Relaxed structures: Im-3m Na(110) on Pnma TaVO5(100)

9 cells of Na(110) on 3 of TaVO5(100), with [1-13] along [001]; the film is strained by +4.5% and −0.7% in the plane and −1.6% along its normal. The learned potential PET-MAD placed the film on the substrate, for up to three pairs of terminations. DFT then relaxed up to 6 Å on each side of the interface, with the rest of the substrate held and the rest of the film rigid, and the same atoms of each slab alone.

The interface (Na36O120Ta24V24), relaxed in r2SCAN+rVV10:
204
Lattice="0 6.9512 0 -16.6188 0 0 0 0 48" pbc="T T F"
O -12.456 6.663 7.161
O -6.916 6.663 7.161
O -1.376 6.663 7.161
V -12.475 0.295 8.62
V -6.935 0.295 8.62
V -1.396 0.295 8.62
O -16.589 1.33 8.846
O -13.923 1.305 8.819
O -11.05 1.33 8.846
O -8.383 1.305 8.819
O -5.51 1.33 8.846
O -2.844 1.305 8.819
O -12.474 5.915 9.789
O -6.934 5.915 9.789
O -1.394 5.915 9.789
Ta -15.237 2.151 9.926
Ta -9.697 2.151 9.926
Ta -4.157 2.151 9.926
O -16.568 3.513 10.349
O -13.88 3.493 10.331
O -11.028 3.513 10.349
O -8.341 3.493 10.331
O -5.488 3.513 10.349
O -2.801 3.493 10.331
Ta -12.466 4.488 11.084
Ta -6.926 4.488 11.084
Ta -1.387 4.488 11.084
O -15.226 1.106 11.429
O -9.687 1.106 11.429
O -4.147 1.106 11.429
O -13.879 5.681 12.079
O -11.09 5.71 12.088
O -8.339 5.681 12.079
O -5.55 5.71 12.088
O -2.8 5.681 12.079
O -0.01 5.71 12.088
V -15.243 6.563 12.397
V -9.703 6.563 12.397
V -4.164 6.563 12.397
O -12.467 3.55 12.867
O -6.928 3.55 12.867
O -1.388 3.55 12.867
O -15.234 0.178 13.991
O -9.694 0.178 13.991
O -4.155 0.178 13.991
V -12.464 3.281 14.575
V -6.924 3.281 14.575
V -1.385 3.281 14.575
O -16.612 2.395 14.964
O -13.856 2.395 14.964
O -11.072 2.395 14.964
O -8.316 2.395 14.964
O -5.533 2.395 14.964
O -2.777 2.395 14.964
O -12.464 4.744 15.46
O -6.924 4.744 15.46
O -1.385 4.744 15.46
Ta -15.234 1.099 15.719
Ta -9.694 1.099 15.719
Ta -4.155 1.099 15.719
O -13.849 0 16.413
O -11.079 0 16.413
O -8.309 0 16.413
O -5.54 0 16.413
O -2.77 0 16.413
O 0 0 16.413
Ta -12.464 5.852 17.107
Ta -6.924 5.852 17.107
Ta -1.385 5.852 17.107
O -15.234 2.207 17.366
O -9.694 2.207 17.366
O -4.155 2.207 17.366
O -13.842 4.556 17.862
O -11.086 4.556 17.862
O -8.302 4.556 17.862
O -5.547 4.556 17.862
O -2.763 4.556 17.862
O -0.007 4.556 17.862
V -15.234 3.67 18.25
V -9.694 3.67 18.25
V -4.155 3.67 18.25
O -12.464 6.773 18.835
O -6.924 6.773 18.835
O -1.385 6.773 18.835
O -15.234 3.298 19.934
O -9.694 3.298 19.934
O -4.155 3.298 19.934
V -12.464 0.195 20.519
V -6.924 0.195 20.519
V -1.385 0.195 20.519
O -16.612 1.08 20.907
O -13.856 1.08 20.907
O -11.072 1.08 20.907
O -8.316 1.08 20.907
O -5.533 1.08 20.907
O -2.777 1.08 20.907
O -12.464 5.682 21.403
O -6.924 5.682 21.403
O -1.385 5.682 21.403
Ta -15.234 2.377 21.663
Ta -9.694 2.377 21.663
Ta -4.155 2.377 21.663
O -13.849 3.476 22.356
O -11.079 3.476 22.356
O -8.309 3.476 22.356
O -5.54 3.476 22.356
O -2.77 3.476 22.356
O 0 3.476 22.356
Ta -12.464 4.574 23.05
Ta -6.924 4.574 23.05
Ta -1.385 4.574 23.05
O -15.234 1.269 23.309
O -9.694 1.269 23.309
O -4.155 1.269 23.309
O -13.842 5.871 23.805
O -11.086 5.871 23.805
O -8.302 5.871 23.805
O -5.547 5.871 23.805
O -2.763 5.871 23.805
O -0.007 5.871 23.805
V -15.234 6.756 24.194
V -9.694 6.756 24.194
V -4.155 6.756 24.194
O -12.464 3.654 24.778
O -6.924 3.654 24.778
O -1.385 3.654 24.778
O -9.72 0.15 25.947
O -4.147 0.156 25.941
O -15.259 0.088 25.96
V -12.581 3.267 26.42
V -7.018 3.266 26.423
V -1.464 3.28 26.428
O -14.027 2.413 26.749
O -8.491 2.482 26.83
O -0.195 2.217 26.882
O -11.253 2.311 26.938
O -5.701 2.283 26.909
O -2.949 2.534 26.872
O -12.615 4.825 27.341
O -6.955 4.827 27.324
O -1.299 4.838 27.333
Ta -15.309 1.181 27.524
Ta -9.771 1.208 27.536
Ta -4.204 1.209 27.529
O -5.501 0.067 28.543
O -2.729 0.231 28.491
O -8.295 0.27 28.517
O -11.062 0.058 28.566
O -13.843 0.283 28.576
O -16.563 0.104 28.683
Ta -12.556 5.866 28.834
Ta -6.988 5.876 28.811
Ta -1.404 5.852 28.842
O -15.312 2.556 29.112
O -9.817 2.425 29.274
O -4.299 2.408 29.28
O -2.901 4.926 29.873
O -8.469 4.989 29.896
O -13.967 5.002 30.019
O -11.341 4.838 30.078
O -0.252 4.789 30.127
O -5.796 4.885 30.121
V -15.335 3.871 30.203
V -9.832 3.875 30.196
V -4.307 3.864 30.187
Na -4.106 0.044 30.361
Na -9.702 0.197 30.447
Na -15.179 0.547 30.574
O -15.161 3.195 31.728
Na -1.665 3.844 31.692
O -9.675 3.502 31.816
O -4.104 3.472 31.821
Na -12.725 4.056 31.829
Na -7.454 4.561 31.924
Na -5.29 1.87 32.834
Na -4.384 5.055 33.428
Na -9.521 2.216 33.579
Na -15.469 2.721 33.898
Na -1.039 6.847 34.093
Na -10.594 5.394 34.696
Na -7.446 0.054 34.821
Na -14.216 5.82 34.999
Na -12.356 1.917 35.255
Na -2.028 3.596 35.358
Na -6.813 3.684 35.458
Na -4.057 0.612 35.571
Na -14.635 0.731 38.072
Na -1.71 1.504 38.072
Na -5.403 2.276 38.072
Na -9.096 3.048 38.072
Na -12.789 3.821 38.072
Na -16.482 4.593 38.072
Na -3.556 5.365 38.072
Na -7.249 6.138 38.072
Na -10.942 6.91 38.072
Na -4.479 0.349 40.982
Na -8.172 1.121 40.982
Na -11.865 1.894 40.982
Na -15.559 2.666 40.982
Na -2.633 3.438 40.982
Na -6.326 4.211 40.982
Na -10.019 4.983 40.982
Na -13.712 5.755 40.982
Na -0.786 6.528 40.982

The strained slab of Im-3m Na(110) alone (Na36), relaxed in r2SCAN+rVV10:
36
Lattice="0 6.9512 0 -16.6188 0 0 0 0 22.4" pbc="T T F"
Na -14.67 0.747 6.861
Na -1.752 1.529 6.861
Na -5.453 2.308 6.867
Na -9.153 3.076 6.869
Na -12.843 3.852 6.856
Na -16.529 4.626 6.863
Na -3.616 5.405 6.857
Na -7.301 6.163 6.875
Na -10.997 6.932 6.865
Na -4.534 0.373 9.723
Na -8.236 1.148 9.722
Na -11.933 1.919 9.716
Na -15.62 2.683 9.714
Na -2.693 3.467 9.714
Na -6.378 4.233 9.727
Na -10.078 5.007 9.727
Na -13.766 5.768 9.719
Na -0.835 6.552 9.725
Na -14.699 0.757 12.634
Na -1.773 1.53 12.634
Na -5.466 2.302 12.634
Na -9.159 3.074 12.634
Na -12.852 3.847 12.634
Na -16.546 4.619 12.634
Na -3.62 5.391 12.634
Na -7.313 6.164 12.634
Na -11.006 6.936 12.634
Na -4.543 0.375 15.544
Na -8.236 1.147 15.544
Na -11.929 1.92 15.544
Na -15.622 2.692 15.544
Na -2.696 3.465 15.544
Na -6.389 4.237 15.544
Na -10.082 5.009 15.544
Na -13.775 5.782 15.544
Na -0.85 6.554 15.544
